Relaxed structures from a DFT study of cyclo[CH2CH2CH2CHCH] adsorbed on Mo/Si-terminated tetragonal MoSi2(110)

They can include metastable forms and reference structures, such as a clean host or a free molecule. Learned potentials proposed many of the starting structures, and made any amorphous part.

A slab (C5H8Mo28Si56), relaxed in rev-vdW-DF2 with the first 42 atoms held:
97
Lattice="12.0174 0 0 -6.0044 10.4182 0 0 0 25" pbc="T T F"
Si 10.746 0.245 6
Mo 8.155 0.744 6
Si 5.564 1.243 6
Si 3.021 1.733 6
Mo 0.43 2.232 6
Si 9.857 2.732 6
Si 7.314 3.222 6
Mo 4.723 3.721 6
Si 2.132 4.22 6
Si -0.411 4.71 6
Mo -3.002 5.209 6
Si 6.424 5.708 6
Si 3.881 6.198 6
Mo 1.29 6.697 6
Si -1.301 7.197 6
Si -3.844 7.686 6
Mo 5.583 8.186 6
Si 2.992 8.685 6
Si 0.449 9.175 6
Mo -2.142 9.674 6
Si -4.733 10.173 6
Mo 0 0 8.274
Si 9.426 0.499 8.274
Si 6.884 0.989 8.274
Mo 4.293 1.488 8.274
Si 1.702 1.988 8.274
Si -0.841 2.477 8.274
Mo 8.585 2.977 8.274
Si 5.994 3.476 8.274
Si 3.451 3.966 8.274
Mo 0.86 4.465 8.274
Si -1.731 4.964 8.274
Si 7.744 5.454 8.274
Mo 5.153 5.953 8.274
Si 2.562 6.452 8.274
Si 0.019 6.942 8.274
Mo -2.572 7.441 8.274
Si 6.854 7.941 8.274
Si 4.312 8.431 8.274
Mo 1.721 8.93 8.274
Si -0.871 9.429 8.274
Si -3.413 9.919 8.274
Mo 8.155 0.745 10.514
Mo 0.429 2.233 10.515
Mo 4.723 3.72 10.515
Mo -2.998 5.227 10.53
Mo 1.293 6.698 10.516
Mo 5.581 8.186 10.516
Mo -2.147 9.655 10.535
Si 10.743 0.247 10.568
Si 5.563 1.242 10.568
Si 3.022 1.733 10.567
Si 9.856 2.731 10.566
Si 7.313 3.222 10.566
Si 2.135 4.218 10.568
Si -0.408 4.709 10.566
Si 6.421 5.706 10.565
Si 3.879 6.197 10.57
Si -1.301 7.193 10.579
Si -3.84 7.688 10.58
Si 2.994 8.687 10.569
Si 0.452 9.177 10.565
Si -4.736 10.174 10.57
Mo 12.014 0 12.721
Mo 4.293 1.475 12.72
Mo 8.585 2.989 12.715
Mo 0.866 4.466 12.715
Mo 5.153 5.952 12.717
Mo 1.72 8.934 12.717
Si 9.397 0.509 12.825
Si 6.907 0.99 12.826
Si 1.677 1.995 12.825
Si -0.82 2.475 12.829
Si 5.972 3.476 12.825
Si 3.483 3.957 12.829
Si -1.744 4.937 12.812
Si 7.757 5.451 12.815
Si 2.538 6.456 12.834
Si 0.057 6.95 12.808
Si 6.811 7.931 12.798
Si 4.331 8.428 12.831
Si -0.882 9.426 12.816
Si -3.402 9.956 12.825
Mo -2.572 7.425 12.852
C -3.263 7.168 15.216
H -4.237 7.665 15.248
C -2.064 7.898 15.237
H -1.187 5.065 15.277
H -2.061 8.987 15.296
H 8.43 4.991 15.536
H 0.009 7.149 15.519
C -3.089 5.868 15.984
C -0.994 7.12 15.981
C -1.564 5.695 16.103
H -1.266 5.193 17.034
H 8.476 6.014 16.983
H -0.883 7.582 16.98

A slab (C5H8Mo28Si56), relaxed in rev-vdW-DF2 with the first 42 atoms held:
97
Lattice="12.0174 0 0 -6.0044 10.4182 0 0 0 25" pbc="T T F"
Si 10.746 0.245 6
Mo 8.155 0.744 6
Si 5.564 1.243 6
Si 3.021 1.733 6
Mo 0.43 2.232 6
Si 9.857 2.732 6
Si 7.314 3.222 6
Mo 4.723 3.721 6
Si 2.132 4.22 6
Si -0.411 4.71 6
Mo -3.002 5.209 6
Si 6.424 5.708 6
Si 3.881 6.198 6
Mo 1.29 6.697 6
Si -1.301 7.197 6
Si -3.844 7.686 6
Mo 5.583 8.186 6
Si 2.992 8.685 6
Si 0.449 9.175 6
Mo -2.142 9.674 6
Si -4.733 10.173 6
Mo 0 0 8.274
Si 9.426 0.499 8.274
Si 6.884 0.989 8.274
Mo 4.293 1.488 8.274
Si 1.702 1.988 8.274
Si -0.841 2.477 8.274
Mo 8.585 2.977 8.274
Si 5.994 3.476 8.274
Si 3.451 3.966 8.274
Mo 0.86 4.465 8.274
Si -1.731 4.964 8.274
Si 7.744 5.454 8.274
Mo 5.153 5.953 8.274
Si 2.562 6.452 8.274
Si 0.019 6.942 8.274
Mo -2.572 7.441 8.274
Si 6.854 7.941 8.274
Si 4.312 8.431 8.274
Mo 1.721 8.93 8.274
Si -0.871 9.429 8.274
Si -3.413 9.919 8.274
Mo 8.156 0.745 10.514
Mo 0.435 2.251 10.527
Mo 4.725 3.723 10.52
Mo -3.002 5.208 10.523
Mo 1.284 6.677 10.532
Mo 5.582 8.187 10.512
Mo -2.143 9.674 10.517
Si 10.745 0.245 10.563
Si 5.566 1.244 10.569
Si 3.026 1.734 10.565
Si 9.854 2.731 10.563
Si 7.311 3.221 10.572
Si 2.134 4.217 10.575
Si -0.409 4.709 10.578
Si 6.427 5.71 10.571
Si 3.886 6.199 10.558
Si -1.303 7.196 10.57
Si -3.844 7.687 10.569
Si 2.991 8.686 10.566
Si 0.449 9.176 10.568
Si -4.733 10.172 10.566
Mo -0.001 0.007 12.712
Mo 4.293 1.494 12.72
Mo 8.587 2.971 12.716
Mo 5.149 5.964 12.716
Mo -2.573 7.439 12.722
Mo 1.721 8.924 12.718
Si 9.399 0.496 12.824
Si 6.913 0.99 12.823
Si 1.691 1.968 12.803
Si -0.835 2.466 12.801
Si 5.963 3.489 12.838
Si 3.472 3.979 12.828
Si -1.751 4.952 12.829
Si 7.771 5.443 12.837
Si 2.563 6.472 12.789
Si 0.036 6.969 12.823
Si 6.827 7.943 12.819
Si 4.339 8.438 12.823
Si -0.899 9.436 12.829
Si -3.39 9.915 12.831
Mo 0.868 4.449 12.86
C 0.174 4.516 15.222
C 1.573 4.643 15.227
H 1.135 1.692 15.342
H -0.478 5.391 15.268
H 2.055 5.622 15.277
H -1.048 2.682 15.504
H 3.111 3.066 15.523
C -0.236 3.263 15.977
C 2.202 3.487 15.986
C 1.067 2.455 16.137
H -0.622 3.58 16.963
H 2.512 3.875 16.975
H 1.114 1.915 17.093

A slab (C5H8Mo28Si56), relaxed in rev-vdW-DF2 with the first 42 atoms held:
97
Lattice="12.0174 0 0 -6.0044 10.4182 0 0 0 25" pbc="T T F"
Si 10.746 0.245 6
Mo 8.155 0.744 6
Si 5.564 1.243 6
Si 3.021 1.733 6
Mo 0.43 2.232 6
Si 9.857 2.732 6
Si 7.314 3.222 6
Mo 4.723 3.721 6
Si 2.132 4.22 6
Si -0.411 4.71 6
Mo -3.002 5.209 6
Si 6.424 5.708 6
Si 3.881 6.198 6
Mo 1.29 6.697 6
Si -1.301 7.197 6
Si -3.844 7.686 6
Mo 5.583 8.186 6
Si 2.992 8.685 6
Si 0.449 9.175 6
Mo -2.142 9.674 6
Si -4.733 10.173 6
Mo 0 0 8.274
Si 9.426 0.499 8.274
Si 6.884 0.989 8.274
Mo 4.293 1.488 8.274
Si 1.702 1.988 8.274
Si -0.841 2.477 8.274
Mo 8.585 2.977 8.274
Si 5.994 3.476 8.274
Si 3.451 3.966 8.274
Mo 0.86 4.465 8.274
Si -1.731 4.964 8.274
Si 7.744 5.454 8.274
Mo 5.153 5.953 8.274
Si 2.562 6.452 8.274
Si 0.019 6.942 8.274
Mo -2.572 7.441 8.274
Si 6.854 7.941 8.274
Si 4.312 8.431 8.274
Mo 1.721 8.93 8.274
Si -0.871 9.429 8.274
Si -3.413 9.919 8.274
Mo 8.144 0.743 10.52
Mo 0.424 2.238 10.501
Mo 4.726 3.724 10.513
Mo -2.996 5.216 10.517
Mo 1.3 6.688 10.507
Mo 5.587 8.186 10.523
Si 0.47 9.161 10.525
Si -4.754 10.184 10.546
Si 10.727 0.254 10.555
Si 5.563 1.248 10.591
Si 3.019 1.746 10.575
Si 9.849 2.732 10.568
Si 7.311 3.221 10.565
Si 2.144 4.216 10.561
Si -0.411 4.708 10.56
Si 6.428 5.708 10.555
Si 3.889 6.197 10.571
Si -1.289 7.171 10.566
Si -3.838 7.685 10.598
Si 3.006 8.679 10.569
Mo -2.157 9.653 10.603
Mo 11.975 0.036 12.691
Mo 8.578 2.998 12.719
Mo 0.868 4.456 12.698
Mo 5.184 5.954 12.717
Mo 1.732 8.906 12.698
Si -0.755 9.385 12.738
Si 9.372 0.495 12.834
Mo 4.281 1.514 12.753
Si 1.637 2.017 12.794
Si -0.828 2.502 12.819
Si 5.954 3.456 12.816
Si 3.49 3.98 12.838
Si -1.736 4.939 12.811
Si 7.769 5.457 12.779
Si 2.557 6.433 12.821
Si 0.092 6.896 12.821
Mo -2.529 7.437 12.804
Si 6.812 7.987 12.844
Si 6.911 0.982 12.885
Si 4.347 8.444 12.851
Si -3.563 9.989 12.86
C -1.728 9.01 14.532
C -2.623 10.236 14.551
H 4.002 0.787 14.669
H -2.914 7.003 14.717
H -0.742 9.135 15.032
C -2.49 7.904 15.299
H -4.634 8.277 15.544
H 1.544 0.237 15.711
C -3.499 10.124 15.811
H -1.81 7.396 15.998
C -3.686 8.604 16.001
H 3.037 0.142 16.675
H -3.728 8.331 17.065

A slab (C5H8Mo28Si56), relaxed in rev-vdW-DF2 with the first 42 atoms held:
97
Lattice="12.0174 0 0 -6.0044 10.4182 0 0 0 25" pbc="T T F"
Si 10.746 0.245 6
Mo 8.155 0.744 6
Si 5.564 1.243 6
Si 3.021 1.733 6
Mo 0.43 2.232 6
Si 9.857 2.732 6
Si 7.314 3.222 6
Mo 4.723 3.721 6
Si 2.132 4.22 6
Si -0.411 4.71 6
Mo -3.002 5.209 6
Si 6.424 5.708 6
Si 3.881 6.198 6
Mo 1.29 6.697 6
Si -1.301 7.197 6
Si -3.844 7.686 6
Mo 5.583 8.186 6
Si 2.992 8.685 6
Si 0.449 9.175 6
Mo -2.142 9.674 6
Si -4.733 10.173 6
Mo 0 0 8.274
Si 9.426 0.499 8.274
Si 6.884 0.989 8.274
Mo 4.293 1.488 8.274
Si 1.702 1.988 8.274
Si -0.841 2.477 8.274
Mo 8.585 2.977 8.274
Si 5.994 3.476 8.274
Si 3.451 3.966 8.274
Mo 0.86 4.465 8.274
Si -1.731 4.964 8.274
Si 7.744 5.454 8.274
Mo 5.153 5.953 8.274
Si 2.562 6.452 8.274
Si 0.019 6.942 8.274
Mo -2.572 7.441 8.274
Si 6.854 7.941 8.274
Si 4.312 8.431 8.274
Mo 1.721 8.93 8.274
Si -0.871 9.429 8.274
Si -3.413 9.919 8.274
Mo 8.154 0.745 10.516
Mo 0.425 2.214 10.535
Mo 4.722 3.722 10.514
Mo -3.003 5.209 10.515
Mo 1.291 6.697 10.515
Mo 5.587 8.203 10.53
Mo -2.139 9.675 10.516
Si 10.75 0.246 10.581
Si 5.566 1.246 10.569
Si 3.024 1.735 10.565
Si 9.854 2.732 10.57
Si 7.311 3.224 10.568
Si 2.131 4.219 10.568
Si -0.41 4.71 10.567
Si 6.424 5.708 10.566
Si 3.881 6.198 10.566
Si -1.297 7.195 10.568
Si -3.84 7.686 10.565
Si 2.989 8.683 10.565
Si 0.447 9.173 10.57
Si -4.733 10.17 10.58
Mo 4.293 1.492 12.717
Mo 8.582 2.977 12.721
Mo 0.861 4.452 12.72
Mo 5.153 5.965 12.715
Mo -2.566 7.442 12.715
Mo 1.721 8.928 12.717
Si 9.383 0.49 12.798
Si 6.903 0.987 12.831
Si 1.689 1.985 12.818
Si -0.83 2.515 12.825
Si 5.965 3.486 12.825
Si 3.474 3.967 12.826
Si -1.755 4.972 12.825
Si 7.765 5.452 12.828
Si 2.54 6.452 12.825
Si 0.051 6.933 12.829
Si 6.842 7.912 12.812
Si 4.326 8.428 12.816
Si -0.894 9.432 12.834
Si -3.374 9.926 12.806
Mo 6.015 10.401 12.852
C 0.5 0.467 15.239
C 5.334 10.123 15.218
H 10.352 0.177 15.251
H 0.475 1.556 15.298
H -4.552 8.077 15.277
H 5.067 7.939 15.542
H -3.411 10.192 15.518
C 5.543 8.829 15.988
C -4.412 10.136 15.981
C -4.945 8.696 16.104
H 1.692 0.182 16.981
H -4.632 8.202 17.034
H 5.09 8.964 16.988

A slab (C5H8Mo28Si56), relaxed in rev-vdW-DF2 with the first 42 atoms held:
97
Lattice="12.0174 0 0 -6.0044 10.4182 0 0 0 25" pbc="T T F"
Si 10.746 0.245 6
Mo 8.155 0.744 6
Si 5.564 1.243 6
Si 3.021 1.733 6
Mo 0.43 2.232 6
Si 9.857 2.732 6
Si 7.314 3.222 6
Mo 4.723 3.721 6
Si 2.132 4.22 6
Si -0.411 4.71 6
Mo -3.002 5.209 6
Si 6.424 5.708 6
Si 3.881 6.198 6
Mo 1.29 6.697 6
Si -1.301 7.197 6
Si -3.844 7.686 6
Mo 5.583 8.186 6
Si 2.992 8.685 6
Si 0.449 9.175 6
Mo -2.142 9.674 6
Si -4.733 10.173 6
Mo 0 0 8.274
Si 9.426 0.499 8.274
Si 6.884 0.989 8.274
Mo 4.293 1.488 8.274
Si 1.702 1.988 8.274
Si -0.841 2.477 8.274
Mo 8.585 2.977 8.274
Si 5.994 3.476 8.274
Si 3.451 3.966 8.274
Mo 0.86 4.465 8.274
Si -1.731 4.964 8.274
Si 7.744 5.454 8.274
Mo 5.153 5.953 8.274
Si 2.562 6.452 8.274
Si 0.019 6.942 8.274
Mo -2.572 7.441 8.274
Si 6.854 7.941 8.274
Si 4.312 8.431 8.274
Mo 1.721 8.93 8.274
Si -0.871 9.429 8.274
Si -3.413 9.919 8.274
Mo 8.153 0.749 10.507
Mo 0.436 2.244 10.505
Mo 4.723 3.705 10.505
Mo -2.996 5.203 10.502
Mo 1.294 6.699 10.515
Mo -2.147 9.672 10.513
Si 10.748 0.264 10.571
Si 5.561 1.238 10.563
Si 3.017 1.731 10.56
Si 9.863 2.733 10.557
Si 7.311 3.219 10.562
Si 2.139 4.222 10.554
Si -0.407 4.716 10.56
Si 6.424 5.688 10.575
Si 3.88 6.187 10.593
Si -1.294 7.194 10.564
Si -3.842 7.677 10.562
Mo 5.577 8.184 10.642
Si 2.979 8.689 10.565
Si 0.434 9.18 10.556
Si -4.726 10.181 10.578
Mo 0.021 0.102 12.728
Mo 4.284 1.481 12.714
Mo 8.593 2.971 12.707
Mo 0.875 4.485 12.707
Mo 5.164 5.86 12.748
Mo -2.563 7.416 12.702
Mo 1.674 8.954 12.699
Si 9.389 0.519 12.795
Si 6.898 1.004 12.807
Si 1.695 2.018 12.799
Si -0.815 2.521 12.801
Si 5.975 3.453 12.812
Si 3.468 3.963 12.796
Si -1.736 4.957 12.807
Si 7.805 5.423 12.783
Si 2.551 6.479 12.838
Si 0.047 6.955 12.826
Si -0.915 9.419 12.823
Si -3.396 9.908 12.836
Si 6.92 7.926 12.895
Si 4.174 8.52 12.938
C 6.035 7.469 14.601
H 5.696 6.376 14.694
C 4.837 8.398 14.75
H 6.04 10.315 14.774
H 4.054 7.951 15.397
C 5.424 9.632 15.44
H -3.986 7.874 15.472
C 6.986 7.742 15.805
H 4.668 10.29 15.892
H 6.988 6.904 16.518
C 6.426 9.036 16.452
H -4.797 9.746 16.724
H 5.876 8.787 17.373
